Relaxed point defects in SrO7B4 (Pmn21)

Each is one defect in a periodic cell, named by the atoms that it adds and removes. Nearby atoms may have rearranged, and its site needn't be the most stable one. Unless it was free, the lattice is the bulk crystal's, which may come from another functional.

One B vacancy (B39O70Sr10, net moment 1 μB), relaxed in r2SCAN:
119
Lattice="0 -4.4286 8.4761 0 8.8573 4.2381 -10.7192 13.2859 8.4761" pbc="T T T"
B -1.313 3.662 2.273
O -2.972 6.052 3.641
O -1.453 3.417 3.681
B -2.681 2.988 4.261
B -4.059 5.194 4.345
Sr -0.006 5.742 4.271
B -2.685 7.435 4.254
O -2.406 2.799 5.764
O -3.919 5.423 5.773
O -2.4 7.227 5.766
O -3.898 9.871 5.781
O -0.015 -1.219 6.011
O -0.01 3.217 6.037
O -0.015 7.619 6.041
O -1.521 0.635 6.151
O -1.532 5.062 6.163
O -1.506 9.483 6.18
Sr -5.399 7.532 6.316
B -2.7 1.418 6.353
B -2.708 5.852 6.37
B -2.68 10.274 6.379
B -1.309 -0.77 6.458
B -1.315 3.662 6.469
B -1.314 8.08 6.489
O -1.442 -0.997 7.897
O -2.984 1.626 7.874
O -1.478 3.439 7.896
O -2.997 6.052 7.881
O -1.469 7.848 7.904
O -2.994 10.48 7.882
O -7.733 10.566 7.863
O -9.291 12.305 7.916
O -7.109 8.335 8.08
O -5.386 10.009 8.12
O -5.354 14.5 8.125
O -5.392 5.644 8.153
O -3.866 3.794 8.303
O -3.867 8.208 8.287
O -3.85 12.646 8.28
O -6.883 12.674 8.273
Sr -0.011 -3.18 8.44
Sr -0.045 1.368 8.386
B -2.691 3.006 8.485
B -2.684 7.422 8.489
B -8.062 11.901 8.489
B -4.092 5.207 8.597
B -4.066 9.605 8.592
B -6.706 9.72 8.564
B -6.66 14.068 8.568
O -8.334 16.173 9.937
O -2.383 2.783 9.998
O -3.928 5.439 10.023
O -2.395 7.226 10.002
O -6.849 9.815 9.98
O -3.925 9.857 10.007
O -8.339 11.635 9.991
O -6.789 14.276 9.992
O -0.012 3.216 10.283
O -9.194 13.869 10.32
B -9.388 16.998 10.344
O -1.487 0.62 10.414
O -1.533 5.054 10.399
O -10.647 16.46 10.416
B -2.684 1.416 10.604
B -2.705 5.855 10.605
Sr -5.465 7.531 10.585
B -8.057 10.253 10.608
Sr -5.359 12.001 10.618
B -1.319 3.657 10.713
B -9.424 12.484 10.698
B -7.972 14.48 10.711
O -1.469 3.433 12.141
O -2.967 6.052 12.124
O -7.734 10.465 12.111
O -9.237 12.281 12.12
O -7.806 14.659 12.06
O -5.368 5.659 12.404
O -5.36 10.031 12.379
O -8.442 17.073 12.404
O -3.861 3.796 12.532
O -3.837 8.206 12.526
O -6.891 8.208 12.553
O -6.813 12.57 12.599
B -2.658 7.429 12.718
B -8.025 11.837 12.727
Sr -10.532 14.608 12.704
B -6.686 5.212 12.829
B -4.063 5.205 12.837
B -8.078 7.428 12.756
B -6.671 9.612 12.833
B -4.054 9.609 12.824
B -6.734 14.041 12.823
O -2.338 7.223 14.247
O -8.36 11.646 14.236
O -6.833 5.419 14.268
O -8.345 7.234 14.272
O -3.892 9.838 14.251
O -6.822 9.861 14.253
O -6.87 14.296 14.256
O -8.367 16.102 14.435
O -9.218 9.493 14.66
O -9.247 13.917 14.673
O -9.245 18.354 14.711
B -8.017 5.898 14.849
Sr -5.355 7.586 14.801
B -8.037 10.288 14.843
Sr -5.38 12.024 14.801
B -8.083 14.765 14.842
B -9.437 12.515 14.941
B -9.434 8.097 14.964
B -9.394 16.915 15.012
O -7.736 10.5 16.347
O -9.286 12.275 16.365
O -7.781 14.902 16.423
O -9.315 16.746 16.473
O -6.868 12.668 16.73
B -8.04 11.873 16.938
Sr -10.715 19 16.939
O -9.24 13.937 18.944
